Relaxed surfaces of Zr5Sc4S9 (P-6m2)

Miller indices refer to the conventional cell with roughly a = 3.5 Å, c = 30.3 Å. A slab's termination, or an adsorbate's site, needn't be the most stable one. Unless it was free, the lattice is the bulk crystal's, which may come from another functional.

A (10-10) slab (36 S, 16 Sc and 20 Zr atoms), relaxed in r2SCAN+rVV10 with the first 27 atoms held:
72
Lattice="3.4928 0 0 0 30.2101 0 0 0 26.0913" pbc="T T F"
Zr 0 0 11.533
Zr 0 3.426 11.533
Zr 0 6.854 11.533
Sc 0 10.222 11.533
Sc 0 13.481 11.533
Sc 0 16.729 11.533
Sc 0 19.988 11.533
Zr 0 23.356 11.533
Zr 0 26.784 11.533
S 1.746 1.713 12.541
S 1.746 5.138 12.541
S 1.746 8.563 12.541
S 1.746 15.105 12.541
S 1.746 21.648 12.541
S 1.746 25.072 12.541
S 1.746 28.497 12.541
S 0 11.85 13.55
S 0 18.36 13.55
Zr 1.746 0 14.558
Zr 1.746 3.426 14.558
Zr 1.746 6.854 14.558
Sc 1.746 10.222 14.558
Sc 1.746 13.481 14.558
Sc 1.746 16.729 14.558
Sc 1.746 19.988 14.558
Zr 1.746 23.356 14.558
Zr 1.746 26.784 14.558
S 0 11.819 7.419
S 0 18.391 7.419
Sc 1.746 10.272 8.463
Sc 1.746 13.358 8.481
Sc 1.746 16.852 8.481
Sc 1.746 19.938 8.463
Zr 1.746 0 8.614
Zr 1.746 3.426 8.608
Zr 1.746 26.784 8.608
Zr 1.746 6.812 8.653
Zr 1.746 23.398 8.653
S 0 15.105 9.383
S 0 1.711 9.55
S 0 8.575 9.484
S 0 21.636 9.484
S 0 28.499 9.55
S 0 5.123 9.571
S 0 25.087 9.571
S 1.746 11.845 10.502
S 1.746 18.365 10.502
S 0 1.713 15.533
S 0 5.136 15.53
S 0 8.56 15.547
S 0 21.65 15.547
S 0 25.074 15.53
S 0 28.497 15.533
S 0 15.105 15.591
S 1.746 11.853 16.673
S 1.746 18.357 16.673
Zr 0 0 17.524
Zr 0 3.427 17.523
Zr 0 6.838 17.535
Zr 0 23.372 17.535
Zr 0 26.784 17.523
Sc 0 10.093 17.554
Sc 0 13.574 17.611
Sc 0 16.636 17.611
Sc 0 20.117 17.554
S 1.746 1.713 18.495
S 1.746 5.134 18.508
S 1.746 25.076 18.508
S 1.746 28.497 18.495
S 1.746 8.564 18.574
S 1.746 21.646 18.574
S 1.746 15.105 18.683

A (10-11) slab (36 S, 16 Sc and 20 Zr atoms), relaxed in r2SCAN+rVV10 with the first 30 atoms held:
72
Lattice="3.4928 0 0 1.7464 30.3611 0 0 0 27.2206" pbc="T T F"
S 3.493 21.138 11.343
S 1.746 11.289 11.37
Zr 3.493 2.806 11.534
S 3.493 24.545 11.684
Zr 3.493 6.217 11.876
S 1.746 17.766 12.019
S 3.493 27.953 12.025
Sc 3.493 9.569 12.211
S 1.746 1.001 12.367
Sc 3.493 12.811 12.536
S 1.746 4.41 12.708
Sc 3.493 16.043 12.859
S 1.746 7.817 13.049
Sc 3.493 19.285 13.184
Zr 3.493 22.637 13.52
S 1.746 14.327 13.701
Zr 3.493 26.048 13.861
Zr 3.493 29.457 14.203
S 3.493 10.988 14.38
S 1.746 20.837 14.353
Zr 1.746 2.505 14.544
S 1.746 24.244 14.694
Zr 1.746 5.916 14.885
S 3.493 17.465 15.029
S 1.746 27.652 15.035
Sc 1.746 9.267 15.221
S 3.493 0.7 15.377
Sc 1.746 12.51 15.546
S 3.493 4.108 15.718
Sc 1.746 15.742 15.869
Zr 3.493 23.322 7.726
Zr 3.493 26.673 7.954
S 3.493 11.567 8.288
S 1.746 21.539 8.259
Zr 3.493 30.065 8.288
Zr 1.746 3.093 8.625
S 1.746 24.91 8.75
S 3.493 18.068 8.94
Zr 1.746 6.463 9.008
S 1.746 28.272 9.067
Sc 1.746 9.93 9.178
S 3.493 1.3 9.397
Sc 1.746 12.988 9.497
S 3.493 4.69 9.749
Sc 1.746 16.478 9.856
S 3.493 8.133 10.009
Sc 1.746 19.615 9.996
Zr 1.746 22.962 10.489
S 3.493 14.633 10.569
Zr 1.746 26.367 10.878
Zr 1.746 29.765 11.204
S 3.493 7.512 16.042
Sc 1.746 18.975 16.242
Zr 1.746 22.361 16.494
S 3.493 14.011 16.738
Zr 1.746 25.754 16.834
Zr 1.746 29.161 17.176
S 3.493 20.527 17.4
Zr 3.493 2.211 17.518
S 1.746 10.676 17.481
S 3.493 23.943 17.647
Zr 3.493 5.61 17.861
S 3.493 27.356 17.975
S 1.746 17.095 18.101
Sc 3.493 8.845 18.19
S 1.746 0.407 18.314
Sc 3.493 12.286 18.594
S 1.746 3.815 18.666
Sc 3.493 15.333 18.933
S 1.746 7.225 19.061
Sc 3.493 18.706 19.114
S 1.746 13.694 19.822

A (20-21) slab (63 S, 28 Sc and 35 Zr atoms), relaxed in r2SCAN+rVV10 with the first 49 atoms held:
126
Lattice="3.4928 0 0 1.7464 60.4958 0 0 0 26.2401" pbc="T T F"
Zr 3.493 3.119 11.107
S 3.493 45.057 11.187
Zr 3.493 6.543 11.278
Sc 3.493 9.907 11.447
S 3.493 51.591 11.515
Sc 3.493 13.162 11.61
S 3.493 55.011 11.686
Sc 3.493 16.406 11.772
Sc 3.493 19.66 11.935
S 3.493 58.432 11.857
S 1.746 1.358 12.028
S 1.746 41.756 12.032
Zr 3.493 23.024 12.103
S 1.746 4.779 12.2
Zr 3.493 26.448 12.275
S 1.746 8.199 12.371
Zr 3.493 29.87 12.446
S 1.746 48.257 12.357
Zr 3.493 33.292 12.617
S 1.746 14.733 12.698
Zr 3.493 36.716 12.789
S 1.746 21.268 13.025
Sc 3.493 40.079 12.957
Sc 3.493 43.334 13.12
S 1.746 24.687 13.196
Sc 3.493 46.578 13.283
S 1.746 28.109 13.368
Sc 3.493 49.832 13.446
S 3.493 11.432 13.542
S 1.746 31.53 13.539
Zr 3.493 53.196 13.614
S 1.746 34.951 13.71
Zr 3.493 56.62 13.785
S 3.493 17.934 13.868
S 1.746 38.371 13.881
Zr 3.493 60.042 13.957
Zr 1.746 2.968 14.128
S 1.746 44.906 14.208
Zr 1.746 6.392 14.299
Sc 1.746 9.756 14.468
S 1.746 51.44 14.536
Sc 1.746 13.01 14.631
S 1.746 54.86 14.707
Sc 1.746 16.254 14.793
S 1.746 58.281 14.878
S 3.493 1.207 15.049
Sc 1.746 19.509 14.956
Zr 1.746 22.873 15.125
S 3.493 41.604 15.053
S 3.493 11.708 7.418
S 3.493 18.271 7.749
Zr 3.493 53.587 7.796
Zr 3.493 56.941 7.853
Zr 3.493 60.358 8.019
Zr 1.746 3.258 8.188
Zr 1.746 6.648 8.401
Sc 1.746 10.112 8.384
S 1.746 51.83 8.42
Sc 1.746 13.192 8.552
Sc 1.746 16.68 8.733
S 1.746 55.226 8.741
Sc 1.746 19.766 8.862
S 1.746 58.601 8.881
S 3.493 1.508 9.049
S 3.493 41.912 8.967
S 3.493 4.912 9.229
Zr 1.746 23.215 9.214
S 3.493 8.364 9.318
Zr 1.746 26.59 9.347
S 3.493 48.381 9.283
S 3.493 14.89 9.546
Zr 1.746 30.018 9.524
Zr 1.746 33.44 9.688
Zr 1.746 36.806 9.895
Sc 1.746 40.305 9.919
S 3.493 21.415 9.964
Sc 1.746 43.387 10.114
S 3.493 24.849 10.226
Sc 1.746 46.846 10.29
Sc 1.746 49.987 10.261
S 3.493 28.261 10.369
S 1.746 11.579 10.497
S 3.493 31.679 10.544
Zr 1.746 53.367 10.572
S 3.493 35.085 10.738
S 1.746 18.094 10.823
S 3.493 38.531 10.814
Zr 1.746 56.788 10.79
Zr 1.746 60.2 10.946
S 3.493 4.626 15.187
Zr 1.746 26.295 15.269
S 3.493 8.046 15.371
Zr 1.746 29.72 15.439
S 3.493 48.092 15.475
Zr 1.746 33.144 15.612
S 3.493 14.571 15.745
Zr 1.746 36.558 15.789
Sc 1.746 39.821 15.921
S 3.493 21.088 16.087
Sc 1.746 43.26 16.13
S 3.493 24.527 16.172
S 3.493 27.957 16.318
Sc 1.746 46.317 16.31
S 3.493 31.382 16.489
Sc 1.746 49.802 16.451
Zr 1.746 53.057 16.609
S 1.746 11.278 16.658
S 3.493 34.804 16.671
Zr 1.746 56.47 16.771
S 1.746 17.728 16.938
S 3.493 38.241 16.878
Zr 1.746 59.895 16.942
Zr 3.493 2.826 17.102
Zr 3.493 6.231 17.272
S 3.493 44.723 17.287
Sc 3.493 9.48 17.453
S 3.493 51.278 17.548
Sc 3.493 12.946 17.686
S 3.493 54.712 17.669
S 3.493 58.134 17.826
Sc 3.493 16.008 17.867
Sc 3.493 19.367 17.907
S 1.746 1.065 17.994
S 1.746 4.483 18.164
S 1.746 7.903 18.397
S 1.746 14.416 18.839

A (10-12) slab (36 S, 16 Sc and 20 Zr atoms), relaxed in r2SCAN+rVV10 with the first 29 atoms held:
72
Lattice="3.4928 0 0 0 30.8099 0 0 0 27.8527" pbc="T T F"
S 0 0.888 11.791
Zr 1.746 6.127 11.812
S 0 11.224 11.804
Zr 0 22.901 12.086
S 0 4.246 12.464
Sc 1.746 9.429 12.473
S 1.746 21.028 12.739
Zr 0 26.263 12.759
S 0 7.604 13.136
Sc 1.746 12.625 13.113
S 0 17.606 13.082
S 1.746 24.386 13.412
Zr 0 29.622 13.432
Sc 1.746 15.81 13.751
Zr 0 2.171 14.105
S 1.746 27.744 14.084
S 0 14.019 14.421
Sc 1.746 19.005 14.391
S 1.746 0.294 14.757
Zr 0 5.533 14.778
S 1.746 10.63 14.77
Zr 1.746 22.307 15.052
S 1.746 3.652 15.43
Sc 0 8.836 15.439
S 0 20.434 15.705
Zr 1.746 25.669 15.725
S 1.746 17.012 16.048
S 1.746 7.01 16.102
Sc 0 12.031 16.079
Zr 0 30.737 7.776
S 1.746 28.9 8.172
Zr 0 3.322 8.298
S 1.746 11.796 8.764
S 1.746 1.481 8.894
Zr 0 6.649 8.982
Zr 1.746 23.511 9.357
Sc 0 10.078 9.491
S 1.746 4.806 9.558
S 0 21.695 9.723
Zr 1.746 26.849 9.842
S 1.746 18.196 10.048
S 1.746 8.212 10.144
Sc 0 13.095 10.104
S 0 25.018 10.503
Zr 1.746 30.214 10.472
Sc 0 16.524 10.804
S 0 28.309 11.144
Zr 1.746 2.76 11.167
S 1.746 14.624 11.338
Sc 0 19.625 11.259
S 0 23.778 16.307
Zr 1.746 29.057 16.373
Sc 0 15.211 16.754
Zr 1.746 1.593 17.035
S 0 27.147 17.062
S 1.746 13.404 17.423
Sc 0 18.407 17.406
Zr 1.746 4.937 17.714
S 0 30.522 17.67
S 0 10.017 17.829
Zr 0 21.757 17.981
S 0 3.07 18.339
Sc 1.746 8.127 18.366
Zr 0 25.027 18.493
S 1.746 19.844 18.713
S 0 6.425 19.069
Sc 1.746 11.507 19.1
S 0 16.357 19.086
S 1.746 23.276 19.252
Sc 1.746 14.511 19.732
Sc 1.746 17.866 20.244
S 0 12.792 20.459

A (20-23) slab (63 S, 28 Sc and 35 Zr atoms), relaxed in r2SCAN+rVV10 with the first 54 atoms held:
126
Lattice="3.4928 0 0 1.7464 61.0978 0 0 0 27.2146" pbc="T T F"
Zr 1.746 6.329 11.509
Zr 3.493 26.487 11.478
Sc 1.746 46.868 11.48
S 3.493 1.095 11.743
S 1.746 21.258 11.712
Sc 1.746 9.66 12.01
Zr 3.493 29.875 11.987
Sc 1.746 50.09 11.964
S 3.493 17.857 12.221
S 1.746 24.644 12.221
S 3.493 45.112 12.236
S 3.493 4.482 12.252
Sc 1.746 12.882 12.494
Zr 3.493 33.263 12.496
Zr 1.746 53.421 12.465
S 1.746 28.031 12.73
S 1.746 41.744 12.75
S 3.493 7.869 12.76
Sc 1.746 16.094 12.976
Zr 3.493 36.653 13.005
Zr 1.746 56.811 12.974
S 1.746 31.419 13.239
S 3.493 51.582 13.208
Sc 1.746 19.317 13.46
Sc 3.493 39.984 13.505
Zr 1.746 60.199 13.483
S 3.493 14.338 13.732
S 1.746 34.807 13.747
S 1.746 48.181 13.717
S 3.493 54.968 13.717
Zr 3.493 2.489 13.992
Zr 1.746 22.647 13.96
Sc 3.493 43.206 13.989
S 1.746 10.97 14.246
S 3.493 58.356 14.225
S 1.746 38.193 14.256
Zr 3.493 5.88 14.501
Zr 1.746 26.038 14.469
Sc 3.493 46.419 14.472
S 1.746 0.646 14.734
S 3.493 20.808 14.704
Sc 3.493 9.211 15.001
Zr 1.746 29.426 14.978
Sc 3.493 49.641 14.956
S 1.746 4.033 15.243
S 1.746 17.407 15.213
S 3.493 24.195 15.212
S 1.746 44.663 15.228
Sc 3.493 12.433 15.485
Zr 1.746 32.814 15.487
Zr 3.493 52.972 15.456
S 3.493 27.582 15.721
S 3.493 41.294 15.741
S 1.746 7.419 15.752
Zr 1.746 61.036 7.775
Zr 3.493 3.358 8.134
S 1.746 11.846 8.178
Zr 1.746 23.605 8.199
S 3.493 59.221 8.262
Zr 1.746 26.939 8.586
Zr 3.493 6.714 8.657
S 3.493 21.799 8.651
S 1.746 1.548 8.817
Sc 3.493 10.161 8.982
Zr 1.746 30.33 9.088
S 1.746 18.307 9.162
S 1.746 4.9 9.322
S 3.493 25.141 9.294
Sc 3.493 13.21 9.454
Zr 1.746 33.693 9.597
S 1.746 8.331 9.741
S 3.493 42.186 9.711
Zr 3.493 53.863 9.714
S 3.493 28.493 9.771
Sc 3.493 16.672 9.996
Zr 3.493 57.257 10.025
Zr 1.746 37.031 10.138
S 1.746 52.075 10.2
Sc 3.493 19.799 10.294
S 3.493 31.865 10.282
Sc 1.746 40.504 10.508
Zr 3.493 60.646 10.496
S 1.746 14.795 10.62
S 3.493 48.58 10.744
S 3.493 35.233 10.8
S 1.746 55.45 10.765
Zr 3.493 23.118 10.944
Zr 1.746 2.934 11.029
Sc 1.746 43.552 10.985
S 3.493 11.416 11.23
S 3.493 38.655 11.222
S 1.746 58.773 11.257
Zr 3.493 56.364 15.935
Sc 3.493 15.642 16.005
Zr 1.746 36.199 15.976
S 3.493 30.969 16.195
S 1.746 51.105 16.235
Sc 1.746 39.434 16.428
Zr 3.493 59.754 16.437
Sc 3.493 18.865 16.503
S 3.493 34.367 16.691
S 1.746 54.516 16.662
S 1.746 13.87 16.761
S 3.493 47.667 16.756
Zr 1.746 2.046 16.947
Zr 3.493 22.243 16.932
Sc 1.746 42.834 16.972
S 1.746 57.91 17.143
S 3.493 37.768 17.226
S 3.493 10.506 17.332
Zr 3.493 25.554 17.3
Zr 1.746 5.425 17.462
Sc 1.746 45.856 17.484
S 3.493 0.204 17.655
S 1.746 20.364 17.739
Sc 1.746 49.213 17.86
Sc 1.746 8.643 17.959
S 1.746 23.826 18.14
S 3.493 3.591 18.174
S 3.493 16.899 18.279
S 3.493 44.166 18.281
Sc 1.746 12.057 18.527
S 3.493 6.978 18.743
Sc 1.746 15.087 19.014
Sc 1.746 18.462 19.363
S 3.493 13.404 19.822
